Relaxed surfaces of SnMg6Zn7Te7Se7 (R3)

Miller indices refer to the conventional cell with roughly a = 11.3 Å, c = 20.9 Å. A slab's termination, or an adsorbate's site, needn't be the most stable one. Unless it was free, the lattice is the bulk crystal's, which may come from another functional.

A (01-15) slab (18 Mg, 21 Se, 3 Sn, 21 Te and 21 Zn atoms), relaxed in r2SCAN with the first 28 atoms held:
84
Lattice="11.4784 0 0 5.7392 17.953 0 0 0 25.4742" pbc="T T F"
Zn 5.739 4.292 11.03
Mg 6.631 13.92 10.989
Se 16.31 15.74 11.073
Te 4.089 6.365 11.174
Zn 9.781 3.019 11.535
Mg 10.608 12.81 11.512
Se 9.014 14.834 11.501
Te 8.173 5.112 11.696
Mg 14.803 11.485 12.005
Zn 2.532 1.684 12.092
Se 13.051 13.409 12.096
Te 12.283 3.709 12.195
Mg 7.262 10.06 12.6
Se 5.739 12.126 12.595
Zn 6.586 0.387 12.72
Te 4.956 2.475 12.797
Se 9.589 11.038 13.036
Zn 16.383 16.924 13.224
Te 9.061 1.131 13.271
Sn 11.478 8.895 13.456
Se 14.276 9.587 13.642
Mg 4.212 7.469 13.741
Zn 9.001 15.733 13.808
Te 7.352 17.798 13.808
Mg 8.137 6.077 14.322
Se 6.631 8.175 14.281
Zn 13.109 14.38 14.373
Te 11.478 16.506 14.485
Se 4.879 7.061 6.985
Te 9.807 15.78 7.111
Mg 6.575 5.485 7.673
Se 9.076 5.833 7.701
Zn 11.477 14.064 7.748
Te 14.038 14.414 7.724
Se 1.615 4.654 8.175
Te 6.566 13.117 8.286
Mg 10.68 4.053 8.364
Zn 4.077 12.46 8.408
Mg 3.145 2.81 8.805
Se 5.699 3.222 8.754
Te 10.619 11.717 8.844
Zn 8.043 11.143 8.929
Sn 5.711 17.397 8.987
Zn 4.884 7.943 9.115
Mg 7.312 1.365 9.347
Se 9.828 1.796 9.301
Zn 12.256 9.841 9.489
Te 3.316 10.22 9.452
Mg 9.824 16.523 9.688
Se 2.375 0.604 9.856
Zn 9.015 6.928 9.855
Te 7.294 8.94 10.022
Mg 13.833 15.19 10.382
Zn 13.169 5.535 10.452
Se 12.24 17.258 10.492
Te 11.468 7.673 10.685
Zn 5.915 12.842 14.879
Mg 12.265 4.579 14.965
Se 10.526 6.467 15.042
Te 15.601 15.179 15.069
Se 3.255 5.566 15.326
Mg 4.696 3.381 15.44
Zn 10.016 11.658 15.448
Te 8.326 13.822 15.491
Se 7.192 4.161 15.778
Mg 9.081 2.279 15.931
Zn 14.063 10.636 15.944
Te 12.348 12.619 16.138
Mg 1.533 0.848 16.541
Zn 6.651 9.355 16.516
Se 11.44 2.847 16.582
Zn 10.861 8.256 16.624
Te 5.004 11.412 16.816
Mg 6.384 14.939 16.942
Se 3.946 1.633 17.071
Zn 3.401 7.119 17.172
Mg 15.485 17.092 17.195
Zn 6.633 5.716 17.348
Te 9.083 9.988 17.252
Sn 11.248 17.427 17.333
Se 7.904 0.718 17.584
Te 13.111 8.833 17.728
Se 6.276 17.028 18.204
Te 5.629 7.615 18.466
